Relaxed point defects in Ba2TaN3 (C2/c)

Each is one defect in a periodic cell, named by the atoms that it adds and removes. Nearby atoms may have rearranged, and its site needn't be the most stable one. Unless it was free, the lattice is the bulk crystal's, which may come from another functional.

Ta in place of one N atom (Ba24N35Ta13, charge +6), loosely relaxed in r2SCAN:
72
Lattice="-9.2574 -5.9267 0.0064 -9.2574 5.9267 0.0064 0.2657 0 -13.3006" pbc="T T T"
N -13.701 -1.08 -12.695
Ba -10.892 -1.466 -12.619
N -1.479 -0.766 -12.497
Ba -7.538 4.595 -12.371
Ba -4.241 -1.154 -12.205
Ba -6.713 -3.616 -11.91
N -7.503 1.778 -11.678
N -13.382 1.926 -11.728
Ba -10.598 2.451 -11.619
N -8.414 -1.563 -11.476
Ba -4.693 2.346 -11.402
Ta -13.573 0.09 -11.2
N -10.378 -3.782 -10.863
Ta -1.274 0.146 -10.855
Ta -7.724 0.131 -10.795
N -11.936 -0.298 -10.167
N -15.229 -0.147 -10.136
Ta -9.063 -2.693 -9.967
N -9.055 5.15 -9.971
N -6.166 -0.313 -9.786
N -2.881 -0.155 -9.797
N -7.746 -3.782 -9.073
Ta -16.84 0.148 -9.083
Ta -10.387 0.134 -9.142
Ta -4.541 0.085 -8.74
N -9.712 -1.564 -8.455
Ba -13.418 2.346 -8.537
N -10.615 1.78 -8.258
Ba -7.514 2.452 -8.323
N -4.737 1.923 -8.217
Ba -11.407 -3.619 -8.025
Ba -13.87 -1.151 -7.735
Ba -10.572 4.595 -7.567
N -16.636 -0.767 -7.442
Ba -7.226 -1.462 -7.322
N -4.418 -1.082 -7.242
N -13.912 1.099 -6.065
N -7.675 0.988 -5.941
N -1.608 0.961 -5.892
Ba -7.53 -4.616 -5.64
Ba -10.541 1.404 -5.576
Ba -4.49 1.388 -5.47
N -13.189 -1.793 -5.143
N -10.293 4.019 -4.829
Ba -4.422 -2.371 -4.687
N -7.235 -1.882 -4.69
Ba -7.589 3.53 -4.653
Ba -10.604 -2.468 -4.546
Ta -13.668 -0.02 -4.536
Ta -1.401 -0.082 -4.329
Ta -7.515 -0.001 -4.322
N -15.356 -0.006 -3.463
N -12.285 0.869 -3.411
N -9.192 -5.12 -3.318
N -9.191 0.182 -3.319
N -3.027 -0.008 -3.175
N -6.098 0.872 -3.229
Ta -16.981 -0.082 -2.308
Ta -10.867 -0.001 -2.318
Ba -7.78 -2.47 -2.094
Ta -4.715 -0.019 -2.104
N -11.147 -1.882 -1.951
Ba -10.79 3.527 -1.984
Ba -13.959 -2.371 -1.95
N -8.087 4.02 -1.808
N -5.197 -1.79 -1.497
Ba -13.892 1.392 -1.169
Ba -7.842 1.406 -1.059
Ba -10.854 -4.612 -0.997
N -16.772 0.963 -0.745
N -10.709 0.986 -0.697
N -4.471 1.1 -0.575

Ta in place of one N atom (Ba24N35Ta13, charge -2, atomic moments summing to 1 μB), loosely relaxed in r2SCAN:
72
Lattice="-9.2574 -5.9267 0.0064 -9.2574 5.9267 0.0064 0.2657 0 -13.3006" pbc="T T T"
N -13.753 -1.002 -12.696
N -7.768 -1.033 -12.689
N -1.49 -1.037 -12.542
Ba -4.3 -1.317 -12.394
Ba -10.552 -1.357 -12.238
Ba -7.515 4.609 -12.231
N -13.373 1.918 -11.673
Ba -4.531 2.371 -11.708
N -10.096 -4.021 -11.643
N -7.22 1.82 -11.609
Ba -7.338 -3.531 -11.382
Ba -10.597 2.339 -11.4
Ta -7.434 -0.047 -11.094
Ta -13.629 0.091 -11.137
Ta -1.315 0.16 -11.045
N -6.039 -1.194 -10.205
N -12.092 -0.392 -10.006
N -15.276 -0.057 -10.047
N -9.002 -0.185 -9.91
N -2.975 0.321 -9.926
N -9.142 5.354 -9.873
Ta -4.677 -0.475 -8.955
Ta -16.827 0.058 -8.832
Ta -10.612 0.132 -8.825
Ta -4.001 1.859 -8.811
Ba -7.632 2.387 -8.573
Ba -10.339 -3.43 -8.533
Ba -13.766 2.179 -8.504
N -10.775 1.988 -8.358
N -7.724 -4.035 -8.292
Ba -7.575 -1.301 -7.594
Ba -13.688 -1.187 -7.619
Ba -10.739 4.711 -7.613
N -16.637 -1.038 -7.287
N -4.457 -1.382 -7.25
N -10.55 -0.956 -7.249
N -7.813 1.041 -5.958
N -10.625 -4.871 -5.907
N -13.91 1.042 -5.939
Ba -4.33 1.192 -5.759
Ba -7.56 -4.59 -5.596
Ba -10.598 1.422 -5.604
N -7.274 -1.863 -4.859
N -10.171 4.066 -4.867
Ba -10.747 -2.343 -4.8
N -13.456 -1.873 -4.822
Ba -7.414 3.534 -4.831
Ba -4.562 -2.408 -4.748
Ta -13.724 -0.027 -4.378
Ta -7.574 -0.013 -4.395
Ta -1.3 -0.046 -4.371
N -2.995 -0.01 -3.346
N -15.361 0.09 -3.283
N -9.204 0.096 -3.278
N -12.262 0.778 -3.304
N -6.125 0.836 -3.341
N -9.185 -5.14 -3.197
Ta -4.672 -0.04 -2.305
Ta -16.98 -0.048 -2.156
Ta -10.84 -0.034 -2.188
Ba -13.898 -2.376 -1.941
Ba -7.795 -2.391 -1.89
Ba -10.749 3.554 -1.911
N -5.066 -1.848 -1.757
N -11.161 -1.878 -1.718
N -8.065 4.051 -1.645
Ba -10.853 -4.578 -0.996
Ba -7.786 1.325 -0.995
Ba -13.927 1.372 -1.03
N -4.418 1.031 -0.764
N -16.758 1.036 -0.614
N -10.679 1.075 -0.642

Ta in place of one N atom (Ba24N35Ta13, charge -4), relaxed in r2SCAN:
72
Lattice="-9.2574 -5.9267 0.0064 -9.2574 5.9267 0.0064 0.2657 0 -13.3006" pbc="T T T"
N -1.71 -1.097 -12.841
N -13.641 -1.052 -12.675
N -7.642 -1.107 -12.66
Ba -10.513 -1.371 -12.277
Ba -4.438 -1.371 -12.294
Ba -7.235 4.545 -12.308
N -10.307 -4.006 -11.642
N -7.071 1.788 -11.609
N -13.269 1.883 -11.58
Ba -10.549 2.313 -11.522
Ba -4.325 2.33 -11.388
Ba -7.565 -3.757 -11.326
Ta -1.463 0.031 -11.26
Ta -13.53 0.038 -11.088
Ta -7.439 -0.023 -11.091
N -12.089 -0.781 -9.98
N -6.032 -0.805 -9.952
N -9.057 -0.092 -9.972
N -3.051 -0.031 -10.023
N -15.084 -0.035 -9.922
Ta -9.09 4.523 -9.924
Ta -10.673 -0.001 -8.851
Ta -4.599 0.037 -8.852
Ta -16.659 0.035 -8.666
Ba -10.546 -3.748 -8.615
Ba -13.783 2.328 -8.559
N -4.855 1.883 -8.362
Ba -7.55 2.304 -8.434
N -7.82 -4.002 -8.286
N -11.017 1.821 -8.342
Ba -7.611 -1.367 -7.658
Ba -13.681 -1.368 -7.648
Ba -10.914 4.592 -7.614
N -10.469 -1.084 -7.281
N -4.481 -1.048 -7.259
N -16.379 -1.087 -7.087
N -7.783 1.057 -5.956
N -1.585 1.073 -5.964
N -13.817 1.114 -5.936
Ba -7.514 -4.587 -5.589
Ba -10.651 1.372 -5.648
Ba -4.451 1.376 -5.644
N -7.266 -1.875 -4.886
N -13.317 -1.849 -4.881
N -10.299 4.06 -4.878
Ba -10.612 -2.354 -4.801
Ba -4.532 -2.329 -4.772
Ba -7.563 3.58 -4.761
Ta -13.701 -0.019 -4.411
Ta -7.563 -0.029 -4.417
Ta -1.387 -0.034 -4.425
N -6.092 0.783 -3.363
N -9.192 -5.167 -3.311
N -15.348 0.082 -3.309
N -9.192 0.088 -3.321
N -3.03 0.075 -3.327
N -12.29 0.782 -3.272
Ta -16.99 -0.037 -2.207
Ta -10.817 -0.031 -2.221
Ta -4.677 -0.02 -2.231
Ba -13.864 -2.325 -1.861
Ba -10.814 3.574 -1.882
Ba -7.773 -2.358 -1.837
N -5.057 -1.851 -1.763
N -8.07 4.056 -1.758
N -11.115 -1.876 -1.748
Ba -10.87 -4.584 -1.042
Ba -13.928 1.376 -0.995
Ba -7.729 1.367 -0.992
N -16.792 1.065 -0.664
N -10.593 1.051 -0.681
N -4.544 1.11 -0.704

Ta in place of one N atom (Ba24N35Ta13, charge +3, atomic moments summing to 0.5 μB), loosely relaxed in r2SCAN:
72
Lattice="-9.2574 -5.9267 0.0064 -9.2574 5.9267 0.0064 0.2657 0 -13.3006" pbc="T T T"
Ba -10.914 -1.077 -12.567
N -1.446 -0.823 -12.567
N -13.775 -1.165 -12.546
Ba -7.392 4.607 -12.337
Ba -4.146 -1.216 -12.22
Ba -6.449 -3.579 -11.961
N -8.333 -1.641 -11.803
N -13.089 1.786 -11.629
N -7.568 1.691 -11.537
Ba -4.47 2.28 -11.367
Ba -10.402 2.47 -11.368
N -10.604 -3.83 -11.262
Ta -13.542 0.01 -11.036
Ta -1.236 0.098 -10.946
Ta -7.695 -0.072 -10.821
Ta -9.116 -2.924 -10.489
N -15.271 0.13 -10.068
N -9.023 5.057 -10.042
N -2.83 -0.246 -9.878
N -12.173 -0.64 -9.783
N -6.064 -0.579 -9.85
Ta -16.969 0.222 -9.083
N -8.397 -3.833 -8.902
Ta -10.434 -0.094 -8.935
Ta -4.498 -0.006 -8.789
Ba -13.317 2.308 -8.551
N -10.575 1.779 -8.504
Ba -7.537 2.391 -8.447
N -4.715 1.847 -8.319
Ba -11.265 -3.428 -8.155
Ba -13.976 -1.21 -7.691
Ba -10.549 4.661 -7.568
N -16.767 -0.729 -7.46
Ba -7.422 -1.467 -7.449
N -10.34 -1.003 -7.282
N -4.345 -1.115 -7.246
N -13.951 1.082 -6.089
N -7.587 1.052 -5.952
N -1.598 1.06 -5.888
Ba -7.573 -4.549 -5.651
Ba -10.485 1.323 -5.746
Ba -4.49 1.352 -5.557
N -13.399 -1.822 -5.014
N -10.251 4.117 -4.853
Ba -4.407 -2.38 -4.751
Ba -10.694 -2.329 -4.721
N -7.16 -1.864 -4.748
Ba -7.572 3.556 -4.693
Ta -13.719 0.013 -4.523
Ta -7.465 0.006 -4.363
Ta -1.384 -0.003 -4.328
N -12.263 0.873 -3.472
N -15.368 0.11 -3.431
N -9.139 0.151 -3.359
N -9.183 -5.076 -3.262
N -3.023 0.012 -3.195
N -6.075 0.848 -3.214
Ta -10.827 0.045 -2.375
Ta -16.96 -0.045 -2.274
Ba -7.785 -2.456 -2.119
Ta -4.687 -0.049 -2.114
Ba -13.954 -2.387 -1.96
N -11.183 -1.786 -1.872
Ba -10.746 3.617 -1.915
N -7.999 4.033 -1.782
N -5.143 -1.843 -1.518
Ba -13.801 1.365 -1.135
Ba -7.817 1.39 -1.006
Ba -10.854 -4.496 -0.944
N -10.652 1.095 -0.798
N -16.673 0.99 -0.721
N -4.445 1.066 -0.584

Ta in place of one N atom (Ba24N35Ta13, charge +1, atomic moments summing to 0.5 μB), loosely relaxed in r2SCAN:
72
Lattice="-9.2574 -5.9267 0.0064 -9.2574 5.9267 0.0064 0.2657 0 -13.3006" pbc="T T T"
N -13.75 -1.144 -12.578
N -1.31 -0.839 -12.593
Ba -10.859 -1.102 -12.484
Ba -7.426 4.645 -12.354
Ba -4.056 -1.215 -12.218
Ba -6.455 -3.506 -12.022
N -8.455 -1.768 -11.566
N -7.629 1.627 -11.554
N -13.105 1.8 -11.625
N -10.771 -3.848 -11.25
Ba -4.39 2.311 -11.343
Ba -10.372 2.477 -11.34
Ta -13.56 0.016 -11.05
Ta -1.144 0.04 -10.908
Ta -7.733 -0.114 -10.767
Ta -9.102 -3.258 -10.478
N -15.294 0.096 -10.101
N -6.011 -0.603 -9.923
N -9.087 4.792 -9.945
N -12.184 -0.632 -9.78
N -2.819 -0.249 -9.844
Ta -17.044 0.174 -9.152
Ta -10.483 -0.008 -8.906
Ta -4.494 0.012 -8.802
N -8.262 -3.858 -8.673
Ba -13.421 2.35 -8.586
Ba -7.591 2.479 -8.531
N -10.686 1.837 -8.442
N -4.729 1.874 -8.348
Ba -11.231 -3.373 -8.168
Ba -14.023 -1.188 -7.727
Ba -10.604 4.654 -7.576
Ba -7.47 -1.408 -7.53
N -16.77 -0.754 -7.47
N -10.334 -0.948 -7.266
N -4.363 -1.089 -7.239
N -13.933 1.107 -6.108
N -7.613 1.115 -5.94
N -1.621 1.08 -5.87
Ba -7.614 -4.575 -5.811
Ba -10.499 1.354 -5.724
Ba -4.478 1.355 -5.588
N -13.401 -1.819 -5.035
Ba -4.435 -2.362 -4.777
N -7.143 -1.824 -4.789
N -10.231 4.135 -4.828
Ba -10.696 -2.306 -4.741
Ba -7.55 3.591 -4.742
Ta -13.709 0.02 -4.55
Ta -7.459 0.04 -4.378
Ta -1.377 0.017 -4.318
N -15.345 0.106 -3.455
N -12.248 0.839 -3.468
N -9.179 -5.034 -3.266
N -9.117 0.147 -3.34
N -3.014 0.002 -3.185
N -6.06 0.866 -3.223
Ta -10.806 0.04 -2.352
Ta -16.942 -0.029 -2.313
Ba -7.793 -2.471 -2.194
Ta -4.678 -0.038 -2.115
Ba -13.918 -2.383 -1.943
N -11.151 -1.793 -1.857
Ba -10.716 3.623 -1.896
N -7.976 4.047 -1.803
N -5.141 -1.838 -1.528
Ba -13.788 1.362 -1.128
Ba -7.801 1.404 -0.97
Ba -10.837 -4.497 -0.869
N -16.608 1.001 -0.778
N -10.631 1.102 -0.789
N -4.429 1.066 -0.581

Ta in place of one N atom (Ba24N35Ta13, charge +5, atomic moments summing to 0.6 μB), loosely relaxed in r2SCAN:
72
Lattice="-9.2574 -5.9267 0.0064 -9.2574 5.9267 0.0064 0.2657 0 -13.3006" pbc="T T T"
N -13.693 -1.095 -12.695
Ba -10.859 -1.384 -12.558
N -1.455 -0.754 -12.52
Ba -7.526 4.595 -12.355
Ba -4.214 -1.179 -12.207
Ba -6.69 -3.608 -11.898
N -13.353 1.906 -11.702
N -7.52 1.823 -11.613
Ba -10.552 2.471 -11.57
N -8.397 -1.615 -11.437
Ba -4.69 2.345 -11.383
Ta -13.577 0.065 -11.183
N -10.391 -3.797 -10.889
Ta -1.272 0.145 -10.866
Ta -7.693 0.119 -10.794
N -15.243 -0.156 -10.138
Ta -9.062 -2.715 -9.964
N -12.057 -0.378 -10.027
N -9.055 5.157 -9.969
N -6.048 -0.391 -9.927
N -2.868 -0.163 -9.797
Ta -16.841 0.147 -9.07
Ta -10.417 0.121 -9.146
N -7.729 -3.796 -9.043
Ta -4.538 0.06 -8.76
Ba -13.425 2.346 -8.557
N -9.732 -1.618 -8.489
Ba -7.562 2.476 -8.37
N -10.597 1.821 -8.323
N -4.768 1.902 -8.244
Ba -11.431 -3.615 -8.037
Ba -13.896 -1.177 -7.735
Ba -10.587 4.593 -7.583
Ba -7.259 -1.379 -7.382
N -16.657 -0.755 -7.417
N -4.426 -1.096 -7.245
N -13.902 1.096 -6.06
N -7.696 1.017 -5.938
N -1.623 0.98 -5.882
Ba -7.529 -4.588 -5.657
Ba -10.556 1.398 -5.614
Ba -4.504 1.393 -5.48
N -13.186 -1.799 -5.126
N -10.3 4.02 -4.835
Ba -4.427 -2.371 -4.712
N -7.241 -1.865 -4.728
Ba -7.591 3.544 -4.684
Ba -10.608 -2.464 -4.539
Ta -13.669 -0.022 -4.53
Ta -1.403 -0.08 -4.333
Ta -7.524 0.011 -4.331
N -15.357 -0.005 -3.461
N -12.283 0.86 -3.407
N -9.191 -5.125 -3.319
N -9.191 0.177 -3.318
N -3.026 -0.007 -3.178
N -6.099 0.863 -3.231
Ta -16.979 -0.079 -2.304
Ta -10.858 0.009 -2.306
Ba -7.774 -2.465 -2.103
Ta -4.713 -0.02 -2.108
Ba -10.789 3.543 -1.955
Ba -13.953 -2.371 -1.927
N -11.139 -1.867 -1.912
N -8.083 4.021 -1.802
N -5.198 -1.798 -1.514
Ba -13.879 1.395 -1.16
Ba -10.851 -4.59 -0.982
Ba -7.825 1.399 -1.022
N -16.76 0.983 -0.755
N -10.687 1.015 -0.699
N -4.478 1.097 -0.579

Ta in place of one N atom (Ba24N35Ta13, charge -1, atomic moments summing to 0.6 μB), loosely relaxed in r2SCAN:
72
Lattice="-9.2574 -5.9267 0.0064 -9.2574 5.9267 0.0064 0.2657 0 -13.3006" pbc="T T T"
N -7.749 -1.051 -12.69
N -13.744 -1.041 -12.688
N -1.514 -1.014 -12.474
Ba -4.302 -1.35 -12.411
Ba -10.578 -1.388 -12.235
Ba -7.566 4.634 -12.233
Ba -4.676 2.328 -11.79
N -13.413 1.892 -11.669
N -10.024 -4.028 -11.64
N -7.348 1.813 -11.599
Ba -7.299 -3.535 -11.397
Ba -10.607 2.32 -11.415
Ta -7.463 -0.062 -11.092
Ta -13.64 0.06 -11.129
Ta -1.305 0.203 -11.001
N -5.983 -1.111 -10.201
N -12.103 -0.361 -9.975
N -15.289 -0.078 -10.05
N -9.007 -0.3 -9.896
N -2.932 0.513 -9.815
N -9.155 5.393 -9.811
Ta -3.986 2.061 -8.962
Ta -4.662 -0.345 -8.948
Ta -16.8 0.048 -8.805
Ta -10.597 0.115 -8.816
Ba -7.721 2.393 -8.577
Ba -10.215 -3.397 -8.52
Ba -13.805 2.223 -8.548
N -10.662 1.984 -8.375
N -7.639 -4.036 -8.263
Ba -13.673 -1.251 -7.592
Ba -7.524 -1.271 -7.571
Ba -10.745 4.68 -7.607
N -4.443 -1.261 -7.264
N -16.605 -1.079 -7.275
N -10.548 -0.956 -7.229
N -13.864 1.006 -5.984
N -10.631 -4.886 -5.941
N -7.769 1.048 -5.948
Ba -4.383 1.234 -5.69
Ba -7.543 -4.592 -5.581
Ba -10.604 1.39 -5.603
N -7.241 -1.858 -4.856
N -10.214 4.055 -4.869
Ba -10.733 -2.36 -4.797
Ba -4.538 -2.423 -4.751
N -13.455 -1.902 -4.837
Ba -7.476 3.539 -4.789
Ta -13.728 -0.054 -4.403
Ta -7.567 -0.014 -4.383
Ta -1.313 -0.044 -4.392
N -3.023 0.007 -3.396
N -15.37 0.071 -3.311
N -9.21 0.09 -3.284
N -12.275 0.736 -3.313
N -6.132 0.841 -3.317
N -9.191 -5.15 -3.217
Ta -4.67 -0.05 -2.308
Ta -16.988 -0.057 -2.169
Ta -10.846 -0.056 -2.193
Ba -13.88 -2.395 -1.956
Ba -7.788 -2.399 -1.892
Ba -10.779 3.541 -1.93
N -5.037 -1.868 -1.774
N -11.154 -1.902 -1.723
N -8.103 4.051 -1.651
Ba -10.839 -4.599 -0.985
Ba -13.93 1.332 -1.034
Ba -7.827 1.322 -0.997
N -4.388 1.006 -0.764
N -10.699 1.06 -0.651
N -16.765 1.024 -0.626

Ta in place of one N atom (Ba24N35Ta13, charge -3, atomic moments summing to 0.3 μB), loosely relaxed in r2SCAN:
72
Lattice="-9.2574 -5.9267 0.0064 -9.2574 5.9267 0.0064 0.2657 0 -13.3006" pbc="T T T"
N -13.74 -1.042 -12.681
N -7.749 -1.05 -12.684
N -1.507 -1.032 -12.555
Ba -4.306 -1.335 -12.406
Ba -10.567 -1.368 -12.225
Ba -7.491 4.583 -12.216
N -10.037 -4.033 -11.68
N -13.412 1.899 -11.689
N -7.272 1.814 -11.606
Ba -4.503 2.288 -11.636
Ba -7.322 -3.542 -11.389
Ba -10.64 2.35 -11.374
Ta -7.444 -0.048 -11.092
Ta -13.641 0.076 -11.134
Ta -1.309 0.18 -11.057
N -6.001 -1.116 -10.176
N -15.294 -0.024 -10.058
N -12.093 -0.342 -9.993
N -9.003 -0.209 -9.902
N -2.92 0.492 -9.894
N -9.136 5.357 -9.879
Ta -4.598 -0.395 -8.977
Ta -16.829 0.068 -8.833
Ta -10.605 0.136 -8.809
Ta -3.938 2.068 -8.846
Ba -13.751 2.217 -8.559
Ba -7.626 2.399 -8.609
Ba -10.344 -3.437 -8.526
N -7.726 -4.021 -8.293
N -10.755 1.988 -8.336
Ba -7.542 -1.297 -7.606
Ba -13.714 -1.227 -7.601
Ba -10.717 4.687 -7.632
N -4.475 -1.266 -7.256
N -16.652 -1.045 -7.291
N -10.548 -0.945 -7.231
N -13.899 1.029 -5.953
N -7.808 1.027 -5.956
N -10.615 -4.901 -5.912
Ba -4.345 1.175 -5.732
Ba -7.571 -4.6 -5.599
Ba -10.603 1.407 -5.599
N -7.272 -1.883 -4.856
N -10.172 4.04 -4.853
Ba -10.787 -2.36 -4.843
Ba -4.569 -2.413 -4.77
N -13.5 -1.892 -4.805
Ba -7.413 3.517 -4.831
Ta -1.302 -0.07 -4.372
Ta -13.738 -0.039 -4.385
Ta -7.581 -0.031 -4.396
N -2.998 -0.022 -3.349
N -15.373 0.108 -3.291
N -9.208 0.084 -3.276
N -12.27 0.745 -3.305
N -6.14 0.825 -3.343
N -9.194 -5.16 -3.189
Ta -4.684 -0.054 -2.317
Ta -16.979 -0.057 -2.153
Ta -10.843 -0.052 -2.186
Ba -13.908 -2.379 -1.901
Ba -7.81 -2.406 -1.893
Ba -10.743 3.555 -1.878
N -5.079 -1.867 -1.779
N -11.159 -1.894 -1.71
N -8.048 4.036 -1.65
Ba -10.873 -4.594 -1.008
Ba -7.781 1.313 -0.985
Ba -13.926 1.364 -1.031
N -4.441 1.023 -0.782
N -16.747 1.026 -0.614
N -10.691 1.062 -0.643

Ta in place of one Ba atom (Ba23N36Ta13, charge +3), loosely relaxed in r2SCAN:
72
Lattice="-9.2574 -5.9267 0.0064 -9.2574 5.9267 0.0064 0.2657 0 -13.3006" pbc="T T T"
N -7.83 -1.01 -12.698
N -13.703 -0.821 -12.622
Ba -10.545 -1.308 -12.29
N -2.261 -1.227 -12.274
Ba -7.192 4.615 -12.346
Ta -4.139 -1.731 -12.206
N -7.187 1.817 -11.653
N -13.381 2.308 -11.687
N -10.397 -4.149 -11.55
Ba -4.374 2.3 -11.515
Ba -7.616 -3.573 -11.434
Ba -10.287 2.323 -11.435
Ta -7.244 -0.034 -11.206
Ta -13.549 0.333 -11.145
Ta -1.37 -0.011 -10.957
N -5.287 -0.722 -10.787
N -8.945 5.173 -10.238
N -12.027 -0.261 -10.085
N -15.115 0.082 -10.014
N -8.732 -0.214 -9.861
N -2.509 0.077 -9.418
Ta -16.831 0.045 -8.974
Ta -4.398 -0.028 -9.009
Ta -10.472 0.087 -8.88
Ba -7.592 2.331 -8.577
N -4.893 1.745 -8.54
Ba -13.491 2.298 -8.49
N -8.014 -4.101 -8.448
Ba -10.654 -3.538 -8.446
N -10.61 1.924 -8.372
Ba -13.718 -1.323 -7.73
Ba -7.487 -1.406 -7.602
N -4.589 -1.16 -7.475
Ba -10.476 4.605 -7.538
N -16.716 -1.051 -7.423
N -10.596 -0.993 -7.324
N -13.91 1.093 -6.046
N -7.59 1.028 -5.897
N -1.76 1.015 -5.865
Ba -7.663 -4.63 -5.67
Ba -4.599 1.294 -5.718
Ba -10.632 1.32 -5.614
N -13.585 -1.881 -4.987
Ba -4.612 -2.3 -4.882
N -7.407 -1.96 -4.935
Ba -10.74 -2.37 -4.756
Ba -7.592 3.588 -4.789
N -10.345 4.058 -4.831
Ta -13.82 -0.029 -4.496
Ta -7.602 -0.13 -4.379
Ta -1.504 -0.068 -4.313
N -15.459 0.127 -3.383
N -9.303 -5.138 -3.278
N -9.254 0.126 -3.323
N -12.362 0.645 -3.328
N -3.073 -0.184 -3.059
N -6.114 0.269 -3.136
Ta -17.075 -0.002 -2.227
Ta -10.871 -0.049 -2.214
Ba -13.862 -2.24 -1.953
Ta -4.652 -0.112 -1.898
Ba -10.796 3.499 -1.94
Ba -7.842 -2.316 -1.806
N -11.112 -1.903 -1.734
N -8.13 4.094 -1.701
Ba -13.992 1.39 -1.108
Ba -7.792 1.366 -1.059
Ba -10.899 -4.516 -0.986
N -4.924 -1.791 -0.792
N -7.601 -4.857 -0.665
N -10.725 1.05 -0.659
N -4.476 1.345 -0.734

Ta in place of one Ba atom (Ba23N36Ta13, charge +2, atomic moments summing to 0.5 μB), loosely relaxed in r2SCAN:
72
Lattice="-9.2574 -5.9267 0.0064 -9.2574 5.9267 0.0064 0.2657 0 -13.3006" pbc="T T T"
N -7.79 -1.049 -12.634
N -13.716 -0.814 -12.633
N -2.187 -1.246 -12.359
Ta -4.08 -1.725 -12.258
Ba -7.196 4.601 -12.335
Ba -10.505 -1.286 -12.243
N -13.38 2.305 -11.687
N -7.174 1.814 -11.626
N -10.426 -4.15 -11.537
Ba -4.339 2.288 -11.514
Ba -7.611 -3.574 -11.42
Ba -10.217 2.315 -11.394
Ta -7.201 -0.031 -11.141
Ta -13.563 0.335 -11.148
Ta -1.387 -0.034 -10.978
N -5.168 -0.643 -10.942
N -8.967 5.149 -10.24
N -12.077 -0.294 -10.062
N -15.143 0.076 -10.034
N -8.828 -0.183 -9.903
N -2.575 -0.007 -9.479
Ta -16.852 0.022 -8.981
Ta -4.5 0.007 -9.005
Ta -10.516 0.089 -8.872
N -8.055 -4.129 -8.463
Ba -10.746 -3.575 -8.469
N -4.758 1.831 -8.492
Ba -13.505 2.34 -8.521
Ba -7.551 2.259 -8.525
N -10.669 1.93 -8.359
Ba -13.743 -1.303 -7.744
Ba -7.59 -1.422 -7.61
Ba -10.496 4.605 -7.567
N -4.634 -1.138 -7.466
N -7.463 4.868 -7.424
N -10.598 -1.012 -7.316
N -13.905 1.108 -6.033
N -7.599 1.033 -5.891
N -1.748 1.013 -5.867
Ba -7.665 -4.614 -5.692
Ba -4.576 1.299 -5.704
Ba -10.641 1.321 -5.609
N -13.577 -1.876 -4.979
Ba -4.632 -2.277 -4.919
N -7.387 -1.96 -4.888
Ba -10.734 -2.359 -4.776
Ba -7.599 3.584 -4.786
N -10.34 4.05 -4.837
Ta -13.818 -0.025 -4.49
Ta -7.598 -0.123 -4.371
Ta -1.493 -0.074 -4.321
N -15.459 0.124 -3.378
N -9.294 -5.145 -3.282
N -9.244 0.129 -3.306
N -12.359 0.627 -3.311
N -3.067 -0.17 -3.081
N -6.113 0.323 -3.138
Ta -10.859 -0.051 -2.198
Ta -17.073 -0.008 -2.223
Ba -13.847 -2.232 -1.944
Ta -4.643 -0.096 -1.92
Ba -10.803 3.508 -1.907
Ba -7.836 -2.319 -1.781
N -11.083 -1.905 -1.712
N -8.127 4.087 -1.697
Ba -13.996 1.385 -1.108
Ba -10.886 -4.522 -0.975
Ba -7.784 1.349 -1.014
N -4.899 -1.791 -0.844
N -7.602 -4.862 -0.661
N -4.447 1.352 -0.746
N -10.703 1.052 -0.646
